Relaxed structures from a DFT study of the intrinsic stacking fault on (111) in a random diamond-cubic Si0.833Sn0.167 alloy

They can include metastable forms and reference structures, such as a clean host or a free molecule. Learned potentials proposed many of the starting structures, and made any amorphous part.

The alloy (Si120Sn24), relaxed in r2SCAN:
144
Lattice="11.9296 -6.8876 0 0 13.7751 0 -1.9883 1.1479 19.515" pbc="T T T"
Sn 9.966 -1.171 0.321
Si 0.112 9.203 0.327
Si 1.963 12.561 0.276
Si 11.868 -4.625 0.394
Si 7.936 -4.437 0.441
Si 8.079 2.275 0.445
Si 2.029 5.731 0.393
Si 3.993 9.186 0.41
Si 5.924 -1.188 0.519
Sn 3.803 2.203 0.483
Si 10.072 5.709 0.45
Si 5.825 5.87 0.504
Si 0.149 9.274 2.716
Si 0 2.308 2.83
Si 7.819 2.263 2.794
Si 2.211 5.618 2.793
Si 9.907 5.936 2.801
Si 4.007 9.134 2.82
Si 7.891 9.19 2.838
Si 5.896 -1.185 2.932
Sn 1.97 -1.13 2.875
Si 5.946 5.764 2.863
Si 3.973 2.282 3.033
Sn 9.812 -1.228 3.052
Si 5.94 3.481 3.533
Si 7.893 6.923 3.515
Si 9.907 -3.675 3.706
Si -0.127 0.109 3.729
Si 7.732 0.078 3.726
Si 2.001 3.4 3.664
Sn 9.927 3.508 3.661
Sn 0.209 6.927 3.705
Si 4.031 6.892 3.668
Si 2.07 10.214 3.709
Si 5.916 10.299 3.661
Si 4.065 0.048 3.799
Si 9.966 -3.615 6.038
Si 2.07 3.374 6.021
Si 5.768 10.252 6.027
Si 0.025 -0.001 6.116
Si 7.919 0.115 6.071
Sn 5.98 3.403 6.098
Si 3.884 6.935 6.066
Sn 7.954 6.912 6.114
Si 1.983 10.312 6.111
Si 3.982 -0.075 6.171
Si 9.999 3.49 6.226
Si 0.049 7.078 6.237
Si 9.934 1.217 6.781
Si 3.872 4.686 6.78
Sn 7.897 -2.353 6.881
Si 2.011 1.12 6.857
Sn 0.029 4.607 6.929
Si 3.925 11.439 6.896
Si 0.052 11.477 6.895
Si 10.086 -5.714 7.002
Si 5.937 0.99 7.001
Si 2.014 8.106 6.997
Si 5.791 8.076 6.958
Si 8.056 4.52 7.058
Si 1.842 1.04 9.235
Si 6.067 0.994 9.347
Sn 9.989 1.265 9.333
Sn 3.984 4.734 9.344
Si 0.047 11.487 9.28
Si 3.983 11.45 9.299
Si 9.94 -5.699 9.353
Si 7.955 4.628 9.405
Si 2.052 8.088 9.377
Si 5.95 8.117 9.352
Si 7.82 -2.441 9.459
Si 0.13 4.471 9.482
Si 9.977 5.766 9.929
Si 1.995 12.587 9.95
Si 5.948 -1.224 10.201
Sn 3.933 2.123 10.219
Si 0.006 2.225 10.204
Si 7.833 2.342 10.18
Si 6.1 5.923 10.172
Si 7.929 9.123 10.201
Si 3.997 9.213 10.195
Si 0.2 9.288 10.182
Sn 9.928 -1.299 10.306
Si 1.884 5.864 10.268
Si 7.913 2.07 12.508
Sn 9.865 5.913 12.457
Si 5.941 5.96 12.538
Sn 2.02 12.588 12.525
Si 7.919 -4.52 12.62
Si 6.004 -1.17 12.601
Si -0.01 2.388 12.595
Si 1.998 5.752 12.625
Si 0.222 9.028 12.553
Si 4.008 9.206 12.59
Si 9.983 -1.192 12.843
Si 3.849 2.231 12.782
Si 0.011 0.177 13.329
Sn 10.003 3.3 13.27
Si 3.94 6.955 13.346
Si 5.944 -3.409 13.392
Si 4.111 -0.02 13.446
Si 1.937 3.492 13.413
Sn 5.99 3.523 13.39
Si 9.927 -3.472 13.456
Si 7.979 -0.108 13.461
Si 0.058 6.829 13.473
Si 7.807 7.053 13.478
Si 2.051 10.185 13.485
Si 3.955 6.982 15.733
Si 9.93 -3.465 15.839
Si 5.965 -3.438 15.784
Si 4.038 -0.197 15.763
Si 1.971 3.645 15.784
Sn -0.145 13.734 15.848
Si 8.076 -0.121 15.862
Si 5.944 3.65 15.933
Si 0.062 6.884 15.86
Si 7.857 6.972 15.865
Si 2.059 10.248 15.878
Sn 9.874 3.376 15.997
Si 3.943 4.755 16.468
Si 5.894 8.089 16.493
Si 7.946 -2.38 16.603
Si -0.043 4.618 16.628
Si 10.012 0.937 16.737
Sn 2.127 1.235 16.668
Sn 5.996 1.171 16.679
Si 2.014 8.01 16.674
Si 9.746 8.119 16.728
Si 0.146 11.348 16.743
Si 4.011 11.4 16.68
Si 7.832 4.764 16.798
Si 7.933 -2.442 19.01
Si -0.191 4.652 19.035
Sn 4.029 4.674 19.039
Si 9.961 -5.744 19.1
Si 3.974 -2.274 19.121
Si -1.827 8.085 19.101
Si 1.957 8.069 19.091
Sn 5.965 8.079 19.081
Si 0.072 11.457 19.104
Si 1.982 0.954 19.206
Si 5.815 1.196 19.23
Si 8.042 4.594 19.181

The alloy (Si120Sn24), relaxed in r2SCAN:
144
Lattice="11.9296 -6.8876 0 0 13.7751 0 0 -2.2959 19.5203" pbc="T T T"
Sn 11.867 -4.584 0.26
Si 0.063 9.174 0.334
Si 3.984 9.153 0.282
Si 9.994 -1.153 0.397
Si 2.041 5.779 0.36
Si 1.952 12.558 0.418
Si 7.916 -4.437 0.46
Sn 5.961 -1.167 0.46
Si 3.862 2.254 0.488
Si 8.105 2.303 0.477
Si 10.024 5.647 0.492
Si 5.808 5.821 0.502
Si 11.891 2.478 2.728
Si 2.143 5.837 2.741
Si 1.981 -1.157 2.843
Si 9.814 -1.209 2.766
Si 4.163 2.188 2.85
Si 7.888 -4.578 2.888
Si 7.973 2.304 2.851
Si 5.96 5.714 2.871
Si 9.884 5.707 2.871
Sn 3.991 9.204 2.879
Sn 11.785 -4.661 3.003
Si 5.983 -1.178 3.026
Si 7.949 0.023 3.535
Si 9.904 3.45 3.547
Sn 11.907 0.064 3.639
Si 6.032 3.444 3.647
Si 7.905 6.88 3.621
Si 11.893 -7.11 3.699
Si 9.724 -3.366 3.732
Si 3.995 -0.059 3.653
Sn 2.164 3.493 3.733
Si 1.859 10.411 3.704
Si 6.067 -3.391 3.818
Si 4.043 6.787 3.754
Si 0.024 -0.158 6.034
Si 4.066 -0.081 6.011
Si 7.761 6.825 6.002
Si 9.906 -3.329 6.076
Sn 7.976 -0.042 6.099
Si 5.884 3.486 6.051
Sn 9.953 3.459 6.134
Si 3.961 6.877 6.141
Si 2.008 10.32 6.1
Si 5.973 -3.52 6.185
Si 0.052 6.94 6.215
Si 2.024 3.637 6.257
Si 11.912 -2.218 6.789
Si 5.864 1.24 6.774
Sn 9.883 -5.793 6.888
Si 3.993 -2.331 6.854
Sn 2.026 1.16 6.922
Si 7.785 4.644 6.941
Si 2.03 8.036 6.91
Si 5.918 7.994 6.901
Si 7.927 -2.452 7.007
Si 4.004 4.659 6.989
Si 0.152 11.512 6.995
Si 10.046 1.073 7.068
Si 3.823 -2.407 9.236
Si 8.057 -2.448 9.35
Sn 5.97 1.289 9.34
Sn 0.038 4.709 9.34
Si 7.941 4.68 9.343
Si 2.03 8.047 9.293
Si 5.974 8.005 9.302
Si 0.003 11.525 9.348
Si 9.944 1.186 9.408
Si 4.04 4.644 9.37
Si 9.803 -5.881 9.467
Si 2.126 1.025 9.474
Si 0.033 9.213 9.935
Si 3.988 9.141 9.955
Si 7.929 -4.664 10.213
Sn 5.92 -1.326 10.211
Si 1.991 -1.215 10.21
Si 9.818 -1.095 10.182
Si 8.087 2.481 10.159
Si 9.924 5.68 10.2
Si 2.184 5.84 10.177
Si 5.985 5.765 10.195
Sn 11.923 -4.752 10.3
Si 3.873 2.423 10.266
Si 9.901 -1.363 12.503
Si 7.926 2.513 12.525
Sn 11.852 2.465 12.462
Si 2.203 5.577 12.545
Sn 4.026 9.146 12.533
Si 7.981 -4.61 12.613
Si 1.971 -1.051 12.604
Si 3.983 2.313 12.626
Si 5.994 5.755 12.592
Si 9.918 5.809 12.621
Si 5.838 -1.217 12.772
Si 0.046 2.24 12.839
Sn 0.062 6.741 13.283
Si 2.006 10.507 13.31
Si 9.973 -3.546 13.418
Si 3.93 0.049 13.388
Sn 7.97 0.081 13.388
Si 5.931 3.503 13.352
Si 7.939 6.914 13.375
Si 11.914 -6.915 13.505
Si 6.099 -3.448 13.497
Si 2.037 3.385 13.481
Si 9.787 3.606 13.468
Si 4.028 6.737 13.475
Si 3.972 0.2 15.745
Si 5.95 3.526 15.742
Si 6.028 -3.613 15.835
Si 10.069 -3.547 15.795
Si 9.835 3.515 15.848
Si 7.962 6.884 15.755
Sn 1.841 10.281 15.819
Si 11.915 -6.905 15.918
Si 7.925 0.204 15.934
Si 2.04 3.438 15.874
Si 4.029 6.801 15.861
Sn 11.859 -0.08 16.014
Si 5.925 1.294 16.492
Si 7.887 4.644 16.505
Si 9.898 -5.765 16.593
Si 2.006 1.176 16.648
Si 6.004 7.928 16.616
Sn 8.042 -2.263 16.699
Sn 4.069 -2.182 16.694
Si 4.004 4.559 16.653
Si 11.727 4.624 16.726
Si 9.812 1.316 16.786
Si 0.04 4.363 16.76
Si 2.121 7.915 16.751
Si 9.767 -5.619 18.991
Si 5.944 7.917 19.013
Sn 5.952 1.134 19.077
Si 2.087 1.239 19.063
Si 11.906 4.413 19.088
Si 3.947 4.613 19.057
Sn 7.954 4.619 19.102
Si 2.043 8.012 19.117
Si 3.821 -2.244 19.245
Si 10.008 1.151 19.166
Si 0.037 4.544 19.153
Si 8.114 -2.216 19.259

The alloy (Si120Sn24), relaxed in r2SCAN:
144
Lattice="11.9296 -6.8876 0 0 13.7751 0 1.9883 1.1479 19.5164" pbc="T T T"
Sn 1.967 5.711 0.276
Si 0.05 9.166 0.315
Si 11.862 -4.624 0.395
Si 7.957 -4.411 0.429
Si 5.945 -1.194 0.356
Si 4.062 9.255 0.371
Si 1.999 12.632 0.371
Si 9.944 -1.214 0.483
Si 3.791 2.175 0.507
Sn 8.062 2.234 0.47
Si 10.081 5.722 0.471
Si 5.882 5.845 0.51
Si 11.787 2.243 2.708
Si 4.138 9.284 2.749
Si 11.853 -4.617 2.816
Si 9.959 5.738 2.844
Si 7.976 9.172 2.827
Si 1.931 12.814 2.755
Si 9.893 -1.187 2.906
Sn 5.961 -1.138 2.936
Si 3.949 2.299 2.893
Si 6.159 5.646 2.858
Si 7.977 2.285 3.028
Sn 1.859 5.664 3.016
Si 9.944 3.469 3.541
Si 11.875 6.909 3.537
Si 8.028 6.901 3.632
Sn 1.954 10.388 3.627
Si 9.902 -3.472 3.654
Si 3.83 0.085 3.733
Si 11.716 0.083 3.7
Si 1.923 3.219 3.707
Si 5.984 3.394 3.651
Sn 4.158 6.943 3.746
Si 8.067 0.051 3.799
Si 6.048 10.214 3.756
Si 9.75 -3.521 6.024
Si 1.993 3.281 6.039
Si 6.058 3.366 6.009
Si 7.875 6.938 6.042
Si 3.989 -0.014 6.117
Si 11.896 0.125 6.053
Sn 9.972 3.403 6.104
Sn 11.932 6.912 6.129
Si 5.957 10.308 6.14
Si 7.968 -0.076 6.171
Si 2.034 10.379 6.206
Si 4.012 7.081 6.268
Si 5.984 1.112 6.847
Si 7.856 4.689 6.766
Si 1.967 8.114 6.793
Si 7.904 -2.338 6.898
Sn 11.865 -2.338 6.886
Sn 4.007 4.597 6.914
Si 4.017 11.469 6.903
Si 9.919 0.991 7
Si 2.13 1.179 7.001
Si 5.996 8.097 6.998
Si 9.768 8.08 6.96
Si 12.037 4.523 7.069
Si 5.815 1.036 9.228
Si 7.959 -2.326 9.299
Si 10.049 0.995 9.343
Si 1.985 1.192 9.348
Sn 7.96 4.739 9.335
Sn 2.024 8.158 9.344
Si 4.018 11.481 9.288
Si 11.935 4.631 9.413
Si 6.033 8.085 9.378
Si 9.925 8.118 9.357
Si 11.794 -2.431 9.463
Si 4.112 4.463 9.469
Si 5.97 -1.19 9.95
Si 2.027 12.658 9.933
Si 11.907 -4.646 10.193
Si 9.916 -1.221 10.2
Sn 7.912 2.123 10.198
Si 3.979 2.221 10.203
Si 11.804 2.352 10.192
Si 10.078 5.921 10.176
Si 7.975 9.215 10.206
Si 4.177 9.278 10.186
Sn 1.988 5.585 10.297
Si 5.858 5.865 10.267
Sn 5.998 -1.182 12.528
Si 11.886 2.082 12.517
Si 9.922 5.955 12.543
Sn 1.92 12.806 12.459
Si 11.898 -4.512 12.607
Si 9.966 -1.169 12.592
Si 3.957 2.384 12.595
Si 5.97 5.757 12.626
Si 4.202 9.014 12.56
Si 7.987 9.21 12.606
Si 7.829 2.232 12.759
Si 2.042 5.69 12.836
Si 3.989 0.178 13.347
Si 7.92 6.952 13.345
Sn 2.059 10.19 13.261
Si 9.932 -3.404 13.396
Si 11.953 -0.119 13.402
Si 5.913 3.487 13.37
Sn 9.954 3.521 13.421
Si 8.082 -0.007 13.458
Si 1.964 3.417 13.47
Si 4.033 6.823 13.516
Si 11.788 7.065 13.463
Si 6.019 10.191 13.487
Si 5.947 3.634 15.721
Si 7.937 6.979 15.728
Si 9.965 -3.428 15.791
Si 8.012 -0.173 15.784
Si 12.042 -0.132 15.772
Si 11.842 6.986 15.842
Sn 3.829 -0.037 15.872
Si 1.964 3.421 15.864
Si 4.026 6.865 15.929
Si 6.025 10.261 15.877
Si 9.905 3.643 15.978
Sn 1.936 10.268 15.986
Si 7.883 4.747 16.471
Si 9.88 8.092 16.481
Si 7.997 -2.375 16.638
Si 11.929 -2.333 16.649
Si 3.957 4.556 16.63
Sn 10.022 1.144 16.683
Sn 6.089 1.265 16.687
Si 11.821 4.783 16.748
Si 1.98 7.819 16.703
Si 6.014 8.023 16.672
Si 1.788 1.229 16.756
Si 4.118 11.359 16.792
Si 7.974 -2.262 19.049
Si 3.901 4.388 19.035
Sn 7.759 4.639 19.044
Si 11.942 -2.281 19.097
Si 2.002 1.155 19.141
Si 13.738 1.166 19.056
Si 12.099 4.692 19.105
Sn 9.979 8.086 19.065
Si 6.064 8.167 19.077
Si 9.958 0.943 19.231
Si 5.979 1.118 19.247
Si 4.048 11.472 19.17

The alloy (Si120Sn24), relaxed in r2SCAN:
144
Lattice="11.9296 -6.8876 0 0 13.7751 0 0 -2.2959 19.5185" pbc="T T T"
Sn 11.908 -2.325 0.186
Si 9.986 1.177 0.344
Si 3.96 11.41 0.25
Si 7.942 -2.423 0.402
Si 1.993 1.093 0.389
Si 3.885 4.728 0.425
Si 1.994 8.092 0.37
Si 0.035 11.476 0.37
Si 10.038 -5.683 0.479
Sn 5.969 1.023 0.509
Si 8.078 4.563 0.5
Si 5.814 8.124 0.463
Si 9.779 1.278 2.712
Si 7.912 -2.355 2.817
Sn 4.015 -2.338 2.831
Si 2.003 0.971 2.796
Si 11.892 4.545 2.784
Si 4.138 4.721 2.797
Si 2.113 8.109 2.782
Si 9.902 -5.795 2.881
Sn 11.776 -2.386 2.899
Si 7.948 4.615 2.857
Si 5.989 8.037 2.866
Si 5.956 1.221 3.049
Si 7.935 -0.022 3.513
Si 9.886 3.488 3.521
Si 11.917 -6.962 3.588
Si 7.916 6.843 3.613
Si 9.726 -3.58 3.731
Si 6.08 -3.543 3.748
Si 4.007 0.065 3.695
Sn 11.874 0.213 3.721
Sn 2.171 3.362 3.717
Si 6.015 3.529 3.681
Si 4.026 6.947 3.681
Si 1.874 10.292 3.689
Si 0.036 -0.123 5.967
Si 7.759 6.822 6.013
Si 5.98 -3.532 6.148
Si 9.925 -3.382 6.08
Si 4.07 -0.077 6.053
Sn 7.981 -0.06 6.095
Si 5.876 3.52 6.086
Sn 9.939 3.46 6.123
Si 3.959 6.915 6.112
Si 2.021 10.296 6.101
Si 2.024 3.603 6.253
Si 0.046 6.958 6.281
Si 11.918 -2.227 6.779
Si 5.876 1.25 6.79
Sn 9.895 -5.824 6.921
Si 4.003 -2.342 6.852
Si 5.916 7.999 6.91
Si 0.156 11.532 6.929
Si 7.939 -2.479 6.978
Sn 2.021 1.148 6.967
Si 3.984 4.684 6.967
Si 7.786 4.651 6.971
Si 2.036 8.038 6.951
Si 10.029 1.081 7.095
Si 3.832 -2.413 9.234
Si 8.062 -2.459 9.326
Sn 0.043 4.71 9.335
Si 2.035 8.049 9.323
Si 5.972 8.01 9.311
Si 0.006 11.54 9.302
Si 9.931 1.192 9.432
Sn 5.979 1.296 9.356
Si 4.027 4.661 9.355
Si 7.944 4.682 9.367
Si 9.813 -5.891 9.492
Si 2.121 1.02 9.509
Si 0.03 9.233 9.912
Si 3.989 9.145 9.979
Si 7.936 -4.665 10.209
Sn 5.931 -1.328 10.199
Si 1.993 -1.227 10.207
Si 9.815 -1.103 10.178
Si 8.086 2.489 10.201
Si 9.933 5.673 10.212
Si 2.181 5.842 10.2
Si 5.977 5.771 10.191
Sn 11.925 -4.741 10.321
Si 3.872 2.437 10.26
Sn 11.846 2.498 12.437
Si 9.897 -1.375 12.504
Si 7.989 -4.611 12.607
Si 1.974 -1.062 12.601
Si 3.983 2.323 12.621
Si 7.928 2.519 12.568
Si 2.202 5.577 12.568
Si 5.984 5.764 12.584
Si 9.921 5.81 12.631
Sn 4.011 9.151 12.556
Si 5.848 -1.221 12.761
Si 0.051 2.246 12.859
Sn 0.052 6.767 13.231
Si 1.989 10.507 13.348
Si 9.974 -3.558 13.445
Si 3.938 0.048 13.361
Sn 7.975 0.07 13.408
Si 5.922 3.52 13.355
Si 7.93 6.914 13.367
Si 11.923 -6.916 13.5
Si 6.104 -3.457 13.479
Si 2.044 3.382 13.512
Si 9.796 3.617 13.497
Si 4.027 6.741 13.494
Si 3.981 0.201 15.713
Si 5.936 3.547 15.74
Si 7.946 6.884 15.747
Si 6.026 -3.631 15.807
Si 10.071 -3.571 15.832
Si 11.928 -6.905 15.904
Si 2.042 3.436 15.916
Si 9.844 3.542 15.882
Si 4.022 6.808 15.886
Sn 1.823 10.295 15.867
Sn 11.841 -0.037 15.953
Si 7.93 0.184 15.959
Si 5.931 1.311 16.448
Si 7.878 4.651 16.505
Si 9.901 -5.822 16.596
Sn 4.09 -2.183 16.647
Si 2.022 1.147 16.648
Si 5.997 7.934 16.646
Sn 8.026 -2.304 16.702
Si 0.037 4.43 16.713
Si 3.994 4.578 16.694
Si 9.807 1.334 16.782
Si 11.73 4.676 16.784
Si 2.096 7.91 16.751
Si 9.808 -5.857 18.981
Si 2.136 1.052 19.038
Sn 5.958 1.277 19.003
Si 5.942 8.03 19.048
Si 9.967 1.179 19.138
Sn 7.934 4.647 19.09
Si 0.037 4.725 19.061
Si 3.922 4.655 19.096
Si 1.997 8.022 19.097
Si 3.871 -2.412 19.172
Si 8.112 -2.446 19.243
Si 11.911 4.602 19.156

The alloy (Si120Sn24), relaxed in r2SCAN:
144
Lattice="11.9296 -6.8876 0 0 13.7751 0 1.9883 1.1479 19.5238" pbc="T T T"
Si 3.967 11.424 0.227
Sn 11.918 -2.332 0.254
Si 11.933 4.618 0.312
Si 1.928 8.068 0.325
Si 10.027 -5.668 0.433
Si 7.951 -2.402 0.431
Si 1.994 1.111 0.379
Si 9.988 1.151 0.396
Si 3.857 4.667 0.443
Si 5.829 8.142 0.422
Sn 5.979 0.989 0.546
Si 8.07 4.574 0.501
Si 11.747 4.703 2.686
Si 1.83 7.975 2.709
Si 1.998 1.112 2.798
Si 9.899 1.184 2.806
Si 4.019 4.406 2.819
Si 9.918 8.046 2.821
Si 6.104 8.107 2.795
Sn 4.134 11.538 2.792
Si 7.987 -2.316 2.863
Si 7.923 4.615 2.86
Sn 11.908 -2.341 2.999
Si 6.021 1.147 3.092
Si 9.884 3.474 3.481
Si 11.898 6.924 3.507
Si 6.031 3.426 3.649
Sn 3.986 6.87 3.635
Si 7.983 6.888 3.617
Si 9.788 -3.558 3.734
Si 7.995 -0.037 3.714
Si 11.845 0.134 3.671
Si 2.116 3.302 3.675
Si 6.146 10.278 3.745
Sn 1.822 10.352 3.68
Si 3.985 0.141 3.755
Si 11.954 0.123 6.048
Si 2.057 3.304 6.029
Si 6.081 3.381 6.026
Si 7.866 6.943 6.045
Si 9.726 -3.532 6.098
Si 7.983 -0.092 6.135
Si 4.024 -0.01 6.145
Sn 9.952 3.409 6.066
Sn 11.932 6.908 6.117
Si 5.976 10.343 6.144
Si 3.986 7.068 6.2
Si 2.019 10.378 6.25
Si 7.864 4.702 6.798
Si 1.987 8.115 6.832
Sn 11.89 -2.35 6.885
Si 9.941 0.984 6.946
Si 6.017 1.116 6.866
Si 5.971 8.105 6.945
Si 4.019 11.473 6.913
Si 7.903 -2.322 6.952
Si 2.146 1.188 6.975
Sn 4.039 4.616 6.952
Si 9.766 8.062 6.988
Si 12.014 4.522 7.074
Si 5.831 1.037 9.245
Si 7.954 -2.314 9.336
Si 10.055 0.989 9.304
Si 1.988 1.198 9.33
Si 6.012 8.087 9.343
Si 4.017 11.485 9.298
Si 11.918 4.632 9.418
Sn 7.968 4.741 9.362
Si 9.925 8.107 9.379
Sn 2.039 8.153 9.374
Si 11.801 -2.437 9.467
Si 4.123 4.472 9.497
Si 2.016 12.662 9.916
Si 5.964 -1.187 9.982
Si 11.912 -4.652 10.202
Si 9.925 -1.215 10.201
Sn 7.93 2.116 10.2
Si 3.984 2.222 10.203
Si 11.8 2.342 10.177
Si 10.076 5.92 10.214
Si 7.958 9.207 10.192
Si 4.181 9.286 10.201
Sn 1.987 5.579 10.316
Si 5.863 5.878 10.271
Sn 1.906 12.816 12.441
Si 11.881 2.073 12.503
Si 11.904 -4.519 12.623
Sn 5.992 -1.184 12.562
Si 9.974 -1.165 12.597
Si 3.961 2.386 12.598
Si 5.972 5.765 12.627
Si 9.916 5.956 12.579
Si 4.198 9.024 12.572
Si 7.968 9.202 12.592
Si 7.839 2.224 12.759
Si 2.039 5.69 12.852
Sn 2.043 10.204 13.244
Si 3.973 0.18 13.346
Si 9.917 -3.414 13.365
Si 11.958 -0.113 13.428
Si 5.928 3.492 13.361
Sn 9.962 3.511 13.417
Si 7.909 6.959 13.368
Si 8.091 -0.01 13.474
Si 1.976 3.42 13.489
Si 4.033 6.829 13.511
Si 11.789 7.059 13.494
Si 6.017 10.183 13.514
Si 9.938 -3.443 15.748
Si 5.966 3.65 15.713
Si 8.015 -0.179 15.804
Si 12.046 -0.126 15.808
Si 7.918 6.985 15.755
Sn 3.814 -0.033 15.866
Si 1.978 3.434 15.887
Si 4.025 6.884 15.915
Si 11.836 6.979 15.881
Si 6.013 10.248 15.911
Si 9.909 3.625 15.965
Sn 1.901 10.291 15.968
Si 7.913 4.748 16.472
Si 9.868 8.091 16.488
Si 7.993 -2.388 16.645
Si 11.891 -2.363 16.599
Sn 6.078 1.269 16.646
Si 3.995 4.592 16.628
Sn 10.016 1.141 16.71
Si 2.005 7.858 16.694
Si 5.977 8.012 16.727
Si 1.789 1.244 16.764
Si 11.785 4.763 16.791
Si 4.085 11.359 16.765
Si 11.801 -2.386 18.993
Si 7.944 -2.28 19.042
Si 4.106 4.491 19.01
Sn 7.942 4.694 19.035
Si 1.987 8.136 19.033
Si 1.968 1.181 19.128
Si 5.893 8.077 19.143
Sn 9.921 8.087 19.062
Si 3.973 11.469 19.114
Si 5.859 1.045 19.17
Si 11.938 4.607 19.152
Si 10.107 0.999 19.252

The alloy (Si120Sn24), relaxed in r2SCAN:
144
Lattice="11.9296 -6.8876 0 0 13.7751 0 -1.9883 1.1479 19.5202" pbc="T T T"
Sn -0.006 4.554 0.225
Si 3.953 11.431 0.248
Si 1.987 8.107 0.349
Si 10.053 -5.684 0.439
Si 7.944 -2.419 0.437
Si 1.996 1.122 0.418
Si 9.975 1.159 0.37
Si 8.071 4.572 0.437
Si 3.837 4.716 0.437
Si 5.798 8.123 0.429
Si 0.054 11.503 0.376
Sn 5.97 0.986 0.509
Si 9.788 1.119 2.743
Sn 4.028 -2.268 2.829
Si 3.953 4.63 2.832
Si 7.809 4.68 2.757
Si 5.943 8.033 2.817
Si 9.926 7.968 2.823
Si 2.115 8.137 2.751
Si 0.113 11.556 2.787
Si 7.927 -2.375 2.871
Si 2.03 1.133 2.854
Si 5.955 1.178 3.046
Sn 0.006 4.369 2.95
Si 5.939 3.5 3.517
Si 7.906 6.89 3.488
Si 7.914 -0.051 3.65
Si 3.984 6.926 3.647
Si 9.78 -3.617 3.7
Si 0.033 0.022 3.657
Si 2.18 3.319 3.707
Sn 9.889 3.528 3.665
Sn 0.017 7.001 3.682
Si 6.046 10.216 3.703
Si 1.932 10.316 3.696
Si 3.979 0.118 3.775
Si 9.939 -3.585 6.043
Si 7.997 0.068 6.037
Si 0.065 -0.023 6.09
Si 2.138 3.336 6.068
Sn 5.965 3.432 6.096
Si 3.878 6.947 6.068
Sn 7.944 6.907 6.1
Si 1.956 10.341 6.112
Si 5.789 10.251 6.066
Si 3.965 -0.068 6.165
Si 9.989 3.491 6.244
Si 0.019 7.082 6.236
Si 9.934 1.223 6.832
Si 3.881 4.71 6.839
Si 10.099 -5.715 6.941
Si 5.973 0.977 6.915
Si 2.02 1.102 6.914
Sn 0.053 4.596 6.897
Si 3.919 11.442 6.887
Si 0.04 11.482 6.929
Sn 7.898 -2.352 6.962
Si 1.994 8.12 6.964
Si 5.792 8.072 6.98
Si 8.049 4.524 7.066
Si 9.948 -5.698 9.308
Si 1.84 1.029 9.277
Si 6.087 0.983 9.281
Si 0.04 11.49 9.309
Si 3.981 11.452 9.294
Sn 9.982 1.269 9.375
Si 7.949 4.631 9.412
Sn 3.991 4.746 9.393
Si 2.04 8.096 9.352
Si 5.952 8.11 9.374
Si 7.82 -2.438 9.52
Si 0.143 4.466 9.459
Si 9.971 5.775 9.922
Si 1.998 12.577 9.98
Si 5.938 -1.211 10.203
Sn 3.962 2.108 10.193
Si -0.003 2.227 10.202
Si 7.817 2.343 10.179
Si 6.111 5.924 10.213
Si 7.943 9.112 10.206
Si 3.989 9.212 10.187
Si 0.2 9.286 10.199
Sn 9.952 -1.307 10.315
Si 1.875 5.879 10.264
Sn 9.855 5.93 12.445
Si 7.899 2.073 12.506
Si 7.93 -4.524 12.629
Si 5.992 -1.159 12.602
Si -0.021 2.391 12.593
Si 1.989 5.767 12.622
Si 5.947 5.958 12.579
Si 0.219 9.023 12.57
Si 3.996 9.207 12.584
Sn 2.022 12.588 12.555
Si 3.869 2.222 12.757
Si 9.997 -1.2 12.852
Sn 9.992 3.314 13.239
Si -0.001 0.181 13.327
Si 1.951 3.49 13.347
Si 5.941 -3.41 13.362
Si 7.986 -0.113 13.434
Sn 5.985 3.516 13.434
Si 3.933 6.96 13.353
Si 9.928 -3.47 13.497
Si 4.109 -0.01 13.482
Si 0.052 6.829 13.513
Si 7.812 7.06 13.508
Si 2.041 10.184 13.504
Si 5.958 -3.437 15.744
Si 1.991 3.645 15.698
Si 3.945 6.987 15.74
Si 4.028 -0.181 15.81
Si 8.083 -0.125 15.822
Sn -0.165 13.742 15.844
Si 9.934 -3.457 15.898
Si 0.047 6.882 15.913
Si 7.861 6.985 15.895
Si 2.037 10.252 15.896
Sn 9.857 3.399 15.961
Si 5.939 3.633 15.987
Si 3.929 4.752 16.464
Si 5.889 8.102 16.487
Si 7.913 -2.367 16.603
Sn 2.09 1.268 16.645
Si 0.029 4.589 16.625
Si 9.973 0.978 16.727
Sn 6.038 1.135 16.699
Si 2 8.015 16.692
Si 0.11 11.362 16.742
Si 4.01 11.386 16.654
Si 7.831 4.772 16.803
Si 9.754 8.125 16.776
Si 7.825 -2.397 18.996
Si 0.137 4.493 19.006
Sn 3.939 4.704 19.025
Si 9.944 -5.718 19.146
Si 9.969 1.271 19.08
Si 1.917 8.089 19.09
Sn 5.944 8.106 19.062
Si 0.01 11.481 19.086
Si 3.951 11.488 19.059
Si 1.866 1.046 19.17
Si 6.127 0.986 19.237
Si 7.997 4.618 19.166
